Relaxed structures: I4/mmm Ba2ZrO4(110) on Pmc21 AlGaN2(100) [wurtzite (11-20)]

2 cells of Ba2ZrO4(110) on 3 of AlGaN2(100), with [1-1-1] along [01-1]; the film is strained by +4.1% and +0.3% in the plane and −1.4% along its normal. The learned potential PET-MAD placed the film on the substrate, for up to three pairs of terminations. DFT then relaxed up to 6 Å on each side of the interface, with the rest of the substrate held and the rest of the film rigid, and the same atoms of each slab alone.

The strained slab of I4/mmm Ba2ZrO4(110) alone (28 Ba, 56 O and 14 Zr atoms), relaxed in r2SCAN+rVV10:
98
Lattice="5.0877 5.4351 0 -10.1755 5.4351 0 0 0 33.6" pbc="T T F"
O -0.762 2.036 7.021
O -3.305 7.471 7.021
Ba 1.663 1.783 8.081
O -3.501 3.078 8.102
Zr -1.457 3.533 8.063
O -7.4 4.764 8.125
O 0.231 4.764 8.124
Ba 2.933 5.549 8.088
Ba -4.699 5.55 8.088
Ba -0.88 7.217 8.081
O -6.044 8.512 8.102
Zr -4 8.969 8.063
O -9.921 5.307 9.334
O -2.289 5.307 9.334
O -1.033 2.578 9.729
O -3.577 8.013 9.729
Zr -0.28 1.029 10.949
O 1.658 1.943 10.922
O -4.778 5.575 10.942
O 2.853 5.575 10.942
Zr -2.824 6.465 10.949
O -0.886 7.378 10.923
Ba -3.435 2.975 10.976
Ba -7.326 4.587 10.987
Ba 0.305 4.586 10.986
Ba -5.978 8.41 10.976
O -0.92 2.408 12.427
O -2.194 5.127 12.425
O -3.464 7.843 12.427
O -4.738 10.562 12.425
Ba 1.585 1.856 13.885
O -3.512 2.878 13.882
Zr -1.558 3.769 13.884
O -7.235 4.658 13.883
O 0.397 4.658 13.883
Ba -4.7 5.683 13.885
Ba 2.932 5.683 13.885
Ba -0.958 7.292 13.885
O -6.056 8.313 13.882
Zr -4.102 9.204 13.884
O -0.922 2.409 15.342
O -2.192 5.126 15.343
O -3.466 7.844 15.342
O -4.736 10.561 15.343
Zr -0.286 1.051 16.8
O 1.669 1.941 16.8
Ba -3.428 2.966 16.802
Ba -7.318 4.574 16.802
Ba 0.314 4.574 16.802
O -4.784 5.595 16.799
O 2.848 5.595 16.799
Zr -2.83 6.486 16.8
O -0.875 7.376 16.8
Ba -5.972 8.401 16.802
O -0.92 2.408 18.26
O -2.194 5.127 18.259
O -3.464 7.843 18.26
O -4.738 10.562 18.259
Ba 1.585 1.856 19.719
O -3.512 2.878 19.716
Zr -1.558 3.769 19.717
O -7.235 4.658 19.717
O 0.397 4.658 19.717
Ba -4.7 5.683 19.718
Ba 2.932 5.683 19.718
Ba -0.958 7.292 19.719
O -6.056 8.313 19.716
Zr -4.102 9.204 19.717
O -0.922 2.409 21.176
O -2.192 5.126 21.177
O -3.466 7.844 21.176
O -4.736 10.561 21.177
Ba -3.432 2.98 22.63
Ba -7.322 4.593 22.613
Ba 0.309 4.593 22.613
Ba -5.976 8.416 22.63
Zr -0.279 1.032 22.66
O 1.669 1.94 22.676
O -4.789 5.581 22.663
O 2.843 5.581 22.663
Zr -2.823 6.468 22.66
O -0.875 7.375 22.676
O -1.027 2.597 23.866
O -3.571 8.033 23.866
O -9.93 5.309 24.272
O -2.298 5.309 24.272
O -3.498 3.073 25.53
O -7.407 4.771 25.524
O 0.225 4.771 25.524
Ba -4.697 5.526 25.526
Ba 2.935 5.526 25.526
Ba -8.492 7.198 25.538
Ba -0.86 7.198 25.538
O -6.042 8.508 25.53
Zr -1.448 3.518 25.553
Zr -3.992 8.953 25.553
O -0.747 2.007 26.572
O -3.291 7.442 26.572

The interface (36 Al, 28 Ba, 36 Ga, 72 N, 56 O and 14 Zr atoms), relaxed in r2SCAN+rVV10:
242
Lattice="5.0877 5.4351 0 -10.1755 5.4351 0 0 0 51.84" pbc="T T F"
N -1.853 1.844 6.758
N -4.398 3.591 6.758
N 0.689 3.591 6.758
N -6.941 7.279 6.758
N -1.854 7.279 6.758
N -4.398 9.027 6.758
Al -0.094 1.993 6.97
Al -2.639 3.441 6.973
Al 2.449 3.441 6.973
Al -5.182 7.428 6.97
Al -0.094 7.428 6.97
Al -2.639 8.876 6.973
N 0.597 0.937 8.326
N -7.035 4.497 8.328
Ga -5.078 4.534 8.276
N -1.947 4.497 8.328
Ga 0.01 4.534 8.276
N 3.14 4.497 8.328
Ga -7.622 6.335 8.274
Ga -2.534 6.335 8.274
Ga 2.554 6.335 8.274
N -4.49 6.372 8.326
N 0.597 6.372 8.326
Ga -5.078 9.969 8.276
N -1.893 1.841 9.892
Al 0.003 1.819 9.917
N -4.438 3.593 9.892
Al -2.542 3.615 9.918
N 0.65 3.593 9.892
Al 2.546 3.615 9.918
N -6.981 7.277 9.892
Al -5.085 7.254 9.917
N -1.893 7.277 9.892
Al 0.003 7.254 9.917
N -4.438 9.028 9.892
Al -2.542 9.05 9.918
N 0.588 0.94 11.47
N -7.043 4.494 11.47
Ga -5.084 4.521 11.466
N -1.956 4.494 11.47
Ga 0.004 4.521 11.466
N 3.132 4.494 11.47
Ga -7.629 6.348 11.466
Ga -2.541 6.348 11.466
Ga 2.547 6.348 11.466
N -4.5 6.375 11.47
N 0.588 6.375 11.47
Ga -5.084 9.956 11.466
Al 0 1.816 13.035
N -1.889 1.854 13.035
N -4.433 3.581 13.035
Al -2.544 3.619 13.035
N 0.655 3.581 13.035
Al 2.544 3.619 13.035
N -6.977 7.289 13.035
Al -5.088 7.251 13.035
N -1.889 7.289 13.035
Al 0 7.251 13.035
N -4.433 9.017 13.035
Al -2.544 9.054 13.035
N 0.58 0.944 14.606
N -7.051 4.491 14.606
Ga -5.09 4.52 14.606
N -1.963 4.491 14.606
Ga -0.002 4.52 14.606
N 3.124 4.491 14.606
Ga -7.634 6.35 14.606
N -4.507 6.379 14.606
Ga -2.546 6.35 14.606
N 0.58 6.379 14.606
Ga 2.542 6.35 14.606
Ga -5.09 9.955 14.606
Al 0 1.816 16.177
N -1.889 1.854 16.177
N -4.433 3.581 16.177
Al -2.544 3.619 16.177
N 0.655 3.581 16.177
Al 2.544 3.619 16.177
N -6.977 7.289 16.177
Al -5.088 7.251 16.177
N -1.889 7.289 16.177
Al 0 7.251 16.177
N -4.433 9.017 16.177
Al -2.544 9.054 16.177
N 0.58 0.944 17.747
N -7.051 4.491 17.747
Ga -5.09 4.52 17.747
N -1.963 4.491 17.747
Ga -0.002 4.52 17.747
N 3.124 4.491 17.747
Ga -7.634 6.35 17.747
N -4.507 6.379 17.747
Ga -2.546 6.35 17.747
N 0.58 6.379 17.747
Ga 2.542 6.35 17.747
Ga -5.09 9.955 17.747
N -1.892 1.847 19.32
Al -0.006 1.819 19.321
N -4.428 3.576 19.306
Al -2.531 3.615 19.333
N 0.646 3.587 19.334
Al 2.536 3.633 19.326
Al 0.004 7.241 19.317
N -6.976 7.297 19.305
Al -5.085 7.258 19.31
N -1.89 7.285 19.314
N -4.436 9.026 19.321
Al -2.546 9.049 19.316
Ga -5.081 4.519 20.846
Ga -7.645 6.352 20.835
N 0.582 0.951 20.891
N -7.048 4.488 20.896
N -1.958 4.483 20.918
Ga 0.004 4.518 20.925
N 3.118 4.494 20.898
Ga -2.548 6.327 20.869
N -4.509 6.371 20.863
N 0.588 6.37 20.873
Ga 2.545 6.361 20.905
Ga -5.103 9.96 20.89
N -4.409 3.544 22.419
N -1.891 7.249 22.435
N -6.96 7.311 22.43
Al -2.562 8.975 22.44
Al 0.006 1.831 22.501
N -1.867 1.885 22.463
Al -2.508 3.639 22.544
N 0.644 3.593 22.535
Al 2.527 3.659 22.516
Al -5.073 7.237 22.463
Al 0 7.221 22.462
N -4.436 8.995 22.455
Ga -5.187 4.595 23.747
Ga -7.713 6.135 23.672
Ga -5.193 9.984 23.944
N 0.662 0.886 23.973
N -7.043 4.415 24.016
N 3.101 4.564 24.012
N -4.512 6.287 23.954
Ga -2.59 6.312 23.982
N 0.592 6.419 23.985
Ga 2.487 6.389 23.977
Ga 0.002 4.626 24.081
N -1.955 4.492 24.154
O -2.227 7.371 25.49
O -2.014 1.729 25.637
O -4.777 9.205 25.625
O 0.221 4.23 25.967
Zr -2.882 9.184 26.132
Zr -1.906 3.666 26.363
Ba 1.088 1.825 26.52
Ba -0.015 6.929 26.551
O -3.865 3.736 26.709
Ba 3.21 4.893 26.711
Ba -4.61 6.193 26.711
O -7.12 5.424 26.815
O -1.97 5.419 27.908
O -1.08 2.689 28.028
O -3.127 8.287 27.971
O -9.97 5.367 28.061
O 1.665 2.262 29.339
Zr -0.366 1.288 29.442
Ba -7.346 4.993 29.447
Zr -2.569 6.8 29.378
Ba -3.418 3.375 29.535
O -4.629 6.034 29.45
Ba 0.358 4.729 29.552
O 2.853 5.786 29.585
O -0.683 7.592 29.611
Ba -5.745 8.617 29.629
O -0.834 2.716 30.926
O -9.739 5.435 30.924
O -2.107 5.435 30.924
O -3.378 8.151 30.926
Ba 1.672 2.164 32.385
O -3.425 3.186 32.381
Zr -1.471 4.077 32.383
O -7.148 4.966 32.383
O 0.483 4.966 32.383
Ba -4.613 5.991 32.384
Ba 3.019 5.991 32.384
Ba -0.872 7.599 32.385
O -5.969 8.621 32.381
Zr -4.015 9.512 32.383
O -0.836 2.717 33.841
O -9.737 5.433 33.843
O -2.106 5.434 33.843
O -3.38 8.152 33.841
Zr -0.199 1.359 35.3
O 1.755 2.249 35.3
Ba -3.341 3.274 35.301
Ba -7.231 4.882 35.301
Ba 0.4 4.882 35.301
O -4.697 5.903 35.298
O 2.935 5.903 35.298
Zr -2.743 6.794 35.3
O -0.789 7.684 35.3
Ba -5.885 8.709 35.301
O -0.834 2.716 36.76
O -9.739 5.435 36.758
O -2.107 5.435 36.758
O -3.378 8.151 36.76
Ba 1.672 2.164 38.218
O -3.425 3.186 38.215
Zr -1.471 4.077 38.217
O -7.148 4.966 38.217
O 0.483 4.966 38.217
Ba -4.613 5.991 38.218
Ba 3.019 5.991 38.218
Ba -0.872 7.599 38.218
O -5.969 8.621 38.215
Zr -4.015 9.512 38.217
O -0.836 2.717 39.675
O -9.737 5.433 39.676
O -2.106 5.434 39.676
O -3.38 8.152 39.675
Ba -3.346 3.288 41.129
Ba -7.236 4.901 41.112
Ba 0.396 4.901 41.112
Ba -5.89 8.723 41.129
Zr -0.193 1.34 41.16
O 1.755 2.248 41.176
O -4.702 5.889 41.163
O 2.929 5.889 41.163
Zr -2.736 6.775 41.16
O -0.789 7.683 41.176
O -0.941 2.905 42.365
O -3.485 8.34 42.365
O -9.843 5.617 42.771
O -2.212 5.617 42.771
Ba 1.77 2.071 44.037
O -3.412 3.381 44.03
O -7.32 5.079 44.023
O 0.312 5.079 44.023
Ba -4.61 5.834 44.026
Ba 3.022 5.834 44.026
Ba -0.773 7.506 44.037
O -5.956 8.816 44.03
Zr -1.362 3.826 44.052
Zr -3.905 9.261 44.052
O -0.66 2.315 45.071
O -3.204 7.75 45.071
